Relaxed structures: R-3m BaSiF6(11-20) on P63/mmc MoTe2(0001)

3 cells of BaSiF6(11-20) on 8 of MoTe2(0001), with [0001] along [11-20]; the film is strained by +2.2% and −0.5% in the plane and −0.3% along its normal. The learned potential PET-MAD placed the film on the substrate, for up to three pairs of terminations. DFT then relaxed up to 6 Å on each side of the interface, with the rest of the substrate held and the rest of the film rigid, and the same atoms of each slab alone.

The strained slab of R-3m BaSiF6(11-20) alone (18 Ba, 108 F and 18 Si atoms), relaxed in r2SCAN+rVV10:
144
Lattice="7.0916 0 0 0 12.2831 0 0 0 33.6" pbc="T T F"
F 4.687 1.353 6.712
F 6.835 2.532 6.719
F 7.05 5.45 6.714
F 2.109 6.621 6.718
F 2.322 9.551 6.711
F 4.472 10.722 6.717
Si 5.76 1.938 7.838
Si 1.033 6.032 7.838
Si 3.398 10.128 7.837
F 6.695 0.493 7.859
F 4.827 3.384 7.87
F 1.968 4.588 7.858
F 0.098 7.477 7.87
F 4.331 8.683 7.866
F 2.462 11.572 7.862
Ba 2.215 1.939 7.975
Ba 4.579 6.034 7.976
Ba 6.943 10.128 7.976
F 4.737 1.309 9.072
F 6.784 2.561 9.074
F 0.01 5.404 9.071
F 2.055 6.652 9.076
F 2.376 9.497 9.07
F 4.42 10.742 9.079
F 2.034 0.568 10.285
F 2.395 3.317 10.281
F 4.398 4.663 10.286
F 4.758 7.413 10.281
F 6.761 8.759 10.288
F 0.03 11.509 10.28
Ba 6.942 3.985 11.434
Ba 2.215 8.08 11.434
Ba 4.578 12.174 11.434
F 0.039 1.26 11.481
F 4.389 2.616 11.467
Si 3.397 3.985 11.48
F 2.405 5.355 11.479
F 6.753 6.71 11.47
Si 5.761 8.08 11.48
F 4.769 9.449 11.479
F 2.026 10.805 11.47
Si 1.033 12.175 11.481
F 2.045 0.565 12.656
F 2.385 3.305 12.653
F 4.409 4.659 12.656
F 4.749 7.4 12.653
F 6.773 8.753 12.656
F 0.022 11.494 12.653
F 4.748 1.265 13.833
F 6.77 2.62 13.834
F 0.02 5.359 13.833
F 2.042 6.715 13.834
F 2.384 9.454 13.833
F 4.406 10.809 13.834
F 6.752 0.576 15.016
Ba 2.214 1.941 15.021
Si 5.76 1.939 15.022
F 4.77 3.304 15.027
F 2.024 4.67 15.016
Si 1.032 6.034 15.022
Ba 4.578 6.036 15.021
F 0.042 7.398 15.027
F 4.388 8.764 15.016
Si 3.396 10.128 15.022
Ba 6.942 10.13 15.021
F 2.406 11.492 15.027
F 4.749 1.258 16.208
F 6.773 2.612 16.211
F 0.022 5.353 16.208
F 2.045 6.706 16.211
F 2.385 9.447 16.208
F 4.409 10.8 16.211
F 2.042 0.573 17.39
F 2.384 3.312 17.388
F 4.406 4.668 17.39
F 4.748 7.407 17.388
F 6.77 8.762 17.39
F 0.02 11.501 17.388
F 0.042 1.256 18.582
F 4.388 2.623 18.571
Si 3.396 3.987 18.577
Ba 6.942 3.989 18.576
F 2.406 5.351 18.582
F 6.752 6.717 18.571
Ba 2.214 8.083 18.576
Si 5.76 8.081 18.577
F 4.77 9.445 18.582
F 2.024 10.811 18.571
Si 1.032 12.175 18.577
Ba 4.578 12.177 18.576
F 2.045 0.565 19.766
F 2.385 3.305 19.763
F 4.409 4.659 19.766
F 4.749 7.4 19.763
F 6.773 8.753 19.766
F 0.022 11.494 19.763
F 4.748 1.265 20.943
F 6.77 2.62 20.945
F 0.02 5.359 20.943
F 2.042 6.715 20.945
F 2.384 9.454 20.943
F 4.406 10.809 20.945
F 6.754 0.571 22.128
Si 5.76 1.939 22.121
F 4.768 3.308 22.139
F 2.026 4.665 22.128
Si 1.032 6.033 22.121
F 0.041 7.403 22.139
F 4.39 8.759 22.128
Si 3.396 10.128 22.121
F 2.405 11.497 22.139
Ba 2.215 1.942 22.179
Ba 4.579 6.036 22.179
Ba 6.943 10.13 22.179
F 4.758 1.259 23.316
F 6.766 2.612 23.318
F 0.03 5.353 23.316
F 2.038 6.706 23.318
F 2.394 9.448 23.316
F 4.402 10.8 23.318
F 2.054 0.527 24.569
F 2.38 3.368 24.563
F 4.417 4.622 24.569
F 4.744 7.462 24.563
F 6.781 8.716 24.569
F 0.016 11.556 24.563
Ba 6.943 3.989 25.644
Ba 2.215 8.083 25.644
Ba 4.579 12.178 25.644
F 0.097 1.34 25.778
F 4.337 2.548 25.77
Si 3.397 3.99 25.803
F 2.46 5.434 25.778
F 6.701 6.642 25.77
Si 5.761 8.085 25.803
F 4.824 9.529 25.778
F 1.973 10.737 25.77
Si 1.033 12.179 25.803
F 2.1 0.493 26.932
F 2.327 3.387 26.924
F 4.464 4.587 26.932
F 4.691 7.481 26.924
F 6.827 8.682 26.932
F 7.055 11.575 26.924
